Relaxed structures from a DFT study of these cases:
- H2O adsorbed on a full inhibitor layer of hexanethiol (bound by HexSH → C6H13S* + ½ H2; 5.7 per nm²) on bare Ru(0001)
- the reaction C6H13S* + H2O → HexSH + OH* at a full inhibitor layer of hexanethiol (bound by HexSH → C6H13S* + ½ H2; 5.7 per nm²) on bare Ru(0001)

They can include metastable forms and reference structures, such as a clean host or a free molecule. Learned potentials proposed many of the starting structures, and made any amorphous part.

A slab (C48H105ORu100S8), relaxed in r2SCAN+rVV10 with the first 50 atoms held:
262
Lattice="13.485 0 0 -6.7425 11.6784 0 0 0 32.5" pbc="T T F"
Ru 0 1.557 6
Ru 2.697 1.557 6
Ru 5.394 1.557 6
Ru 8.091 1.557 6
Ru 10.788 1.557 6
Ru -1.349 3.893 6
Ru 1.348 3.893 6
Ru 4.045 3.893 6
Ru 6.742 3.893 6
Ru 9.439 3.893 6
Ru -2.697 6.229 6
Ru 0 6.229 6
Ru 2.697 6.229 6
Ru 5.394 6.229 6
Ru 8.091 6.229 6
Ru -4.046 8.564 6
Ru -1.349 8.564 6
Ru 1.348 8.564 6
Ru 4.045 8.564 6
Ru 6.742 8.564 6
Ru -5.394 10.9 6
Ru -2.697 10.9 6
Ru 0 10.9 6
Ru 2.697 10.9 6
Ru 5.394 10.9 6
Ru 1.348 0.779 8.126
Ru 4.045 0.779 8.126
Ru 6.742 0.779 8.126
Ru 9.439 0.779 8.126
Ru 12.136 0.779 8.126
Ru 0 3.114 8.126
Ru 2.697 3.114 8.126
Ru 5.394 3.114 8.126
Ru 8.091 3.114 8.126
Ru 10.788 3.114 8.126
Ru -1.349 5.45 8.126
Ru 1.348 5.45 8.126
Ru 4.045 5.45 8.126
Ru 6.742 5.45 8.126
Ru 9.439 5.45 8.126
Ru -2.697 7.786 8.126
Ru 0 7.786 8.126
Ru 2.697 7.786 8.126
Ru 5.394 7.786 8.126
Ru 8.091 7.786 8.126
Ru -4.046 10.121 8.126
Ru -1.349 10.121 8.126
Ru 1.348 10.121 8.126
Ru 4.045 10.121 8.126
Ru 6.742 10.121 8.126
Ru -0.007 1.546 10.226
Ru 2.684 1.565 10.235
Ru 5.393 1.56 10.239
Ru 8.105 1.555 10.228
Ru 1.343 3.89 10.249
Ru 4.037 3.897 10.237
Ru 9.435 3.901 10.245
Ru -2.714 6.23 10.24
Ru 5.391 6.241 10.232
Ru -4.055 8.572 10.245
Ru -1.339 8.572 10.24
Ru 1.348 8.565 10.241
Ru 4.024 8.573 10.243
Ru 6.736 8.567 10.249
Ru -5.393 10.904 10.229
Ru -2.7 10.899 10.247
Ru 2.688 10.899 10.248
Ru 5.387 10.901 10.249
Ru 10.794 1.564 10.253
Ru -1.368 3.896 10.286
Ru 6.745 3.894 10.255
Ru -0.002 6.224 10.251
Ru 2.695 6.233 10.251
Ru 8.124 6.213 10.284
Ru 0.025 10.883 10.264
Ru 9.452 0.712 12.307
Ru 1.34 0.77 12.296
Ru 4.077 0.763 12.289
Ru 6.718 0.809 12.282
Ru 12.113 0.791 12.279
Ru -0.015 3.088 12.333
Ru 2.714 3.104 12.322
Ru 5.414 3.12 12.311
Ru 8.071 3.09 12.297
Ru 10.807 3.063 12.337
Ru 1.307 5.414 12.329
Ru 4.041 5.446 12.295
Ru -1.333 5.46 12.304
Ru 6.715 5.462 12.308
Ru -2.695 7.801 12.269
Ru -0.012 7.786 12.301
Ru 2.753 7.753 12.338
Ru 5.412 7.776 12.31
Ru 8.058 7.8 12.318
Ru -4.037 10.12 12.324
Ru -1.392 10.112 12.318
Ru 4.104 10.118 12.278
Ru 6.706 10.142 12.338
Ru 1.412 10.176 12.518
Ru 9.449 5.465 12.56
S 1.334 8.406 14.026
S 5.42 0.054 14.086
S 9.228 3.732 14.113
S 4.065 3.965 14.065
S 6.716 7.098 14.142
S -5.452 10.956 14.063
O 2.144 11.443 14.097
S -2.708 6.609 14.173
S 0.701 4.102 14.273
H 8.129 0.267 14.437
H -1.52 4.269 15.281
H 7.327 4.277 15.448
H -2.932 8.652 15.404
H 4.875 7.872 15.502
H 6.249 8.984 15.539
H 1.423 1.095 15.618
C -0.507 4.489 15.62
H 2.756 5.249 15.557
H -4.374 7.641 15.576
C -3.282 7.64 15.622
C 5.959 7.934 15.633
C 0.973 0.101 15.697
H -0.114 0.221 15.733
C 4.937 0.77 15.719
H 5.275 1.807 15.661
C 8.393 4.263 15.687
C 3.767 4.846 15.665
H 4.477 5.674 15.663
H 3.846 0.766 15.756
H -0.431 5.564 15.796
C 1.15 9.011 15.754
H 0.109 9.344 15.799
H 1.803 9.885 15.817
H 8.718 5.291 15.857
H 8.326 2.363 16.701
H -0.401 2.637 16.71
H 0.887 7.069 16.666
H -0.102 11.629 16.746
H 3.287 3.076 16.783
H 2.52 7.71 16.787
C 1.46 7.99 16.831
H -4.15 10.88 16.791
C 5.554 0.023 16.883
C 8.721 3.372 16.867
C -0.129 3.689 16.859
C 3.909 3.973 16.891
H 6.173 6.236 16.933
C -2.732 7.103 16.927
H -1.637 7.09 16.879
C 6.426 7.303 16.928
H -5.653 9.987 16.887
H -1.567 10.672 16.898
C -5.236 11 16.882
H 9.809 3.266 16.957
H 4.945 3.626 16.977
H 0.961 3.705 16.984
H 7.519 7.349 16.987
H -3.036 6.057 17.054
H -1.869 4.217 18.03
H 7.062 4.042 18.076
C -0.777 4.23 18.128
H 2.461 5.015 18.102
C -3.166 7.908 18.148
H 4.732 7.94 18.103
H -2.77 8.929 18.076
C 1.164 0.035 18.187
C 5.249 0.705 18.212
H 1.571 1.055 18.158
H 5.702 1.705 18.216
C 8.155 3.965 18.156
C 3.518 4.723 18.161
H -0.502 5.287 18.239
H 4.084 5.662 18.218
H -4.258 8.013 18.157
C 5.828 7.972 18.162
C 1.12 8.585 18.196
H 0.05 8.832 18.217
H 6.097 9.036 18.174
H 0.075 0.153 18.253
H 4.166 0.868 18.299
H 8.517 4.997 18.26
H 1.648 9.541 18.306
H -0.71 2.434 19.321
H 0.925 6.74 19.301
H 0.08 11.444 19.348
H 8.106 2.168 19.351
H 3.209 2.964 19.368
C 8.517 3.185 19.412
H 0.725 3.432 19.446
C -0.372 3.476 19.387
C 3.758 3.914 19.428
H 6 6.252 19.448
H -1.616 7.16 19.444
H 2.52 7.459 19.389
C 1.45 7.701 19.391
H -1.454 10.603 19.421
H -3.983 10.893 19.384
C -5.074 11.002 19.434
C -1.004 11.604 19.424
H 9.608 3.069 19.464
H 4.82 3.639 19.485
H -3.104 6.24 19.503
C -2.71 7.264 19.451
C 6.291 7.312 19.455
H 7.389 7.314 19.49
H -5.475 9.98 19.461
H 6.93 3.973 20.628
H -2.011 4.16 20.602
C 1.287 0.053 20.717
H 0.197 0.169 20.749
C 5.415 0.623 20.739
H 1.693 1.072 20.684
H 5.872 1.62 20.737
C 8.021 3.865 20.682
C -0.916 4.115 20.658
C 3.358 4.651 20.697
H 2.289 4.888 20.654
H 8.418 4.887 20.718
H -0.581 5.158 20.702
H 3.875 5.618 20.727
C -3.137 8.031 20.694
H 4.651 7.977 20.674
C 5.747 7.975 20.713
H -4.224 8.167 20.677
C 1.075 8.368 20.71
H 0.004 8.605 20.695
H -2.713 9.041 20.659
H 6.05 9.029 20.726
H 4.333 0.792 20.797
H 1.593 9.332 20.777
H 7.998 2.103 21.946
H -0.853 2.353 21.923
C -0.494 3.386 21.926
H 0.883 6.566 21.909
C 1.4 7.529 21.938
H 0.221 11.366 21.937
H 3.147 2.902 21.962
H 9.489 3.038 22.047
C 8.403 3.118 21.952
H 0.595 3.353 22.013
H 4.735 3.658 22.048
C 3.664 3.865 21.964
H 5.904 6.237 22.001
H -1.641 7.222 22.043
C -2.726 7.342 21.988
H 2.471 7.321 22.002
C 6.219 7.285 21.986
H -5.402 10.019 22.048
H -1.329 10.536 22.002
H -3.889 10.92 21.983
C -4.977 11.024 21.977
C -0.86 11.523 21.961
H -3.169 6.344 22.058
H 7.311 7.296 22.055
H 8.026 3.622 22.844
H -0.885 3.873 22.821
H 5.64 0.367 22.888
H 3.357 4.409 22.86
H 5.823 7.766 22.882
H -3.043 7.911 22.865
H 1.102 8.038 22.857
H -5.265 11.571 22.878

A slab (C48H105ORu100S8), relaxed in r2SCAN+rVV10 with the first 50 atoms held:
262
Lattice="13.485 0 0 -6.7425 11.6784 0 0 0 32.5" pbc="T T F"
Ru 0 1.557 6
Ru 2.697 1.557 6
Ru 5.394 1.557 6
Ru 8.091 1.557 6
Ru 10.788 1.557 6
Ru -1.348 3.893 6
Ru 1.348 3.893 6
Ru 4.045 3.893 6
Ru 6.742 3.893 6
Ru 9.44 3.893 6
Ru -2.697 6.228 6
Ru 0 6.228 6
Ru 2.697 6.228 6
Ru 5.394 6.228 6
Ru 8.091 6.228 6
Ru -4.045 8.564 6
Ru -1.348 8.564 6
Ru 1.348 8.564 6
Ru 4.045 8.564 6
Ru 6.742 8.564 6
Ru -5.394 10.9 6
Ru -2.697 10.9 6
Ru 0 10.9 6
Ru 2.697 10.9 6
Ru 5.394 10.9 6
Ru 1.348 0.779 8.126
Ru 4.045 0.779 8.126
Ru 6.742 0.779 8.126
Ru 9.44 0.779 8.126
Ru 12.136 0.779 8.126
Ru 0 3.114 8.126
Ru 2.697 3.114 8.126
Ru 5.394 3.114 8.126
Ru 8.091 3.114 8.126
Ru 10.788 3.114 8.126
Ru -1.348 5.45 8.126
Ru 1.348 5.45 8.126
Ru 4.045 5.45 8.126
Ru 6.742 5.45 8.126
Ru 9.44 5.45 8.126
Ru -2.697 7.786 8.126
Ru 0 7.786 8.126
Ru 2.697 7.786 8.126
Ru 5.394 7.786 8.126
Ru 8.091 7.786 8.126
Ru -4.045 10.121 8.126
Ru -1.348 10.121 8.126
Ru 1.348 10.121 8.126
Ru 4.045 10.121 8.126
Ru 6.742 10.121 8.126
Ru -0.01 1.554 10.248
Ru 2.687 1.565 10.228
Ru 5.397 1.556 10.245
Ru 8.093 1.559 10.232
Ru 4.035 3.894 10.239
Ru 6.743 3.897 10.249
Ru 9.435 3.902 10.234
Ru 5.385 6.236 10.233
Ru -1.338 8.564 10.247
Ru 1.348 8.557 10.235
Ru 4.027 8.571 10.25
Ru 6.732 8.562 10.238
Ru -5.392 10.909 10.231
Ru -2.7 10.898 10.246
Ru 0.008 10.904 10.245
Ru 2.701 10.895 10.243
Ru 5.394 10.899 10.246
Ru 10.802 1.561 10.253
Ru -1.362 3.895 10.282
Ru 1.342 3.888 10.257
Ru -2.717 6.231 10.257
Ru 0.001 6.23 10.263
Ru 2.693 6.229 10.26
Ru 8.123 6.211 10.285
Ru -4.049 8.568 10.253
Ru 9.407 0.765 12.247
Ru 1.351 0.781 12.303
Ru 4.082 0.758 12.284
Ru 6.753 0.798 12.327
Ru 12.086 0.758 12.32
Ru -0.013 3.097 12.335
Ru 2.709 3.095 12.324
Ru 5.414 3.115 12.314
Ru 8.057 3.098 12.295
Ru 10.81 3.084 12.343
Ru 1.303 5.422 12.339
Ru 4.039 5.444 12.314
Ru -1.329 5.46 12.302
Ru 6.701 5.482 12.318
Ru -2.695 7.818 12.296
Ru 0.003 7.789 12.329
Ru 2.727 7.778 12.332
Ru 5.404 7.773 12.283
Ru 8.051 7.807 12.309
Ru -4.04 10.121 12.321
Ru -1.38 10.121 12.305
Ru 1.375 10.138 12.307
Ru 6.757 10.13 12.29
Ru 4.083 10.177 12.321
Ru 9.455 5.484 12.567
S 9.322 3.704 14.031
S 1.409 8.631 14.018
S 4.036 3.926 14.057
S 6.683 7.013 14.14
S -5.481 10.969 14.062
O 4.557 11.378 14.065
S -1.321 11.673 14.067
S -2.829 6.672 14.23
S 0.632 4.14 14.294
H 10.514 0.111 14.459
H -1.573 4.725 15.191
H 4.517 7.176 15.182
H 5.458 8.654 15.416
H 13.118 0.115 15.538
H 3.737 0.89 15.505
C 5.496 7.562 15.478
H -4.021 8.362 15.473
H 7.74 4.422 15.629
C -0.609 4.467 15.626
H 2.806 5.23 15.587
C 4.743 0.516 15.698
C 8.692 3.894 15.75
H 8.767 6.757 15.684
C -3.782 7.318 15.689
C -6.061 11.541 15.718
H 7.923 1.894 15.782
C 3.625 4.526 15.758
C 1.584 9.091 15.798
H 1.237 0.778 15.939
H 2.651 9.285 15.947
H 1.035 10.033 15.9
H 5.376 1.354 16.004
H -1.248 2.458 16.021
H 4.508 5.072 16.089
H -0.233 5.347 16.161
H 2.534 2.754 16.256
H 9.396 4.537 16.284
C 8.524 2.549 16.426
H 0.011 7.79 16.438
H 7.204 9.535 16.441
H -2.631 10.258 16.357
H 9.507 2.072 16.533
C -0.739 3.27 16.555
H 1.616 7.093 16.583
C 3.232 3.444 16.741
C 1.045 8.019 16.722
C -2.002 11.08 16.72
H 0.252 2.889 16.827
H 6.146 5.976 16.77
C 5.936 7.052 16.835
C -5.906 10.496 16.804
H -0.992 10.67 16.838
H 4.113 2.864 17.032
H -2.442 6.205 16.958
C -3.034 7.125 17.001
H -4.846 10.348 17.036
H 6.884 7.516 17.122
H -2.317 7.939 17.157
H 10.988 4.02 17.554
H 3.91 6.955 17.566
H 6.847 3.068 17.676
H 1.645 4.535 17.694
C 7.874 2.697 17.798
C -1.5 3.649 17.823
H 5.746 10.965 17.818
H 3.235 0.367 17.918
C 4.892 7.295 17.92
C 2.581 4.041 17.984
H 8.762 6.228 17.968
H 7.282 0.64 18.062
H 4.789 8.373 18.102
C 6.816 10.914 18.057
C -2.513 11.602 18.058
C -4.005 7.034 18.175
H 8.882 7.953 18.232
C 1.097 8.453 18.184
H 0.365 0.257 18.332
H -0.988 4.497 18.3
H 0.523 9.383 18.302
H 4.877 0.746 18.389
H 11.282 1.69 18.391
H 8.406 3.468 18.371
H 3.224 4.827 18.396
H 2.13 8.699 18.46
C 7.862 1.403 18.6
H 1.696 2.193 18.649
H 8.886 1.011 18.665
C 11.826 2.53 18.843
H -0.455 7.104 18.828
H -3.276 9.756 18.858
H 5.301 5.497 19.02
H 6.823 8.964 18.979
H -0.673 2.137 19.117
C 2.304 3.008 19.067
H 1.169 6.495 19.075
C 0.554 7.402 19.143
C 5.236 6.577 19.218
C -2.582 10.552 19.155
C 7.026 10.004 19.259
H -1.604 10.066 19.263
H 3.249 2.546 19.38
H -2.711 5.883 19.45
C -3.354 6.768 19.525
H 6.238 6.873 19.551
H -5.406 10.035 19.562
H 10.131 3.422 19.814
H -2.696 7.602 19.798
H 6.279 1.964 19.945
C 7.303 1.574 20.007
H 0.643 4.027 19.969
H 3.228 6.575 19.982
C 11.101 2.998 20.1
H 5.095 10.284 20.158
C 1.599 3.592 20.282
H 8.44 5.719 20.331
C 4.235 6.822 20.338
H -0.016 11.187 20.314
C 6.15 10.391 20.442
H -4.005 11.595 20.379
H 7.885 2.342 20.529
H -1.817 3.823 20.548
C -3.014 11.139 20.493
C 9.096 6.549 20.623
C 0.509 7.886 20.587
H 4.215 7.892 20.577
H 10.374 1.046 20.697
H 2.195 4.425 20.671
H 8.449 7.433 20.683
H -0.176 8.739 20.65
H 6.291 11.457 20.652
H 4.405 0.282 20.757
C 7.319 0.281 20.809
H 1.496 8.271 20.87
H 1.594 11.574 20.911
H 0.795 1.716 21.012
C 10.894 1.901 21.134
H -0.879 6.367 21.269
C 1.366 2.571 21.386
H 4.541 4.943 21.373
H -3.721 9.292 21.375
H 11.849 1.541 21.523
H 6.328 8.51 21.508
H 0.81 6 21.613
C 4.549 6.015 21.59
C 0.075 6.807 21.569
C -3.04 10.112 21.614
C 6.439 9.581 21.697
H 6.914 0.42 21.814
H 2.315 2.186 21.77
H -2.048 9.68 21.772
H 10.302 2.254 21.982
H 10.307 5.352 21.965
H 5.541 6.26 21.977
C 9.704 6.263 21.989
H 7.463 9.748 22.041
H 0.813 3 22.225
H -3.13 7.08 22.309
H 3.825 6.202 22.385
H 5.765 9.847 22.514
H -0.045 7.204 22.579
H -3.366 10.552 22.559
H 8.933 6.133 22.751
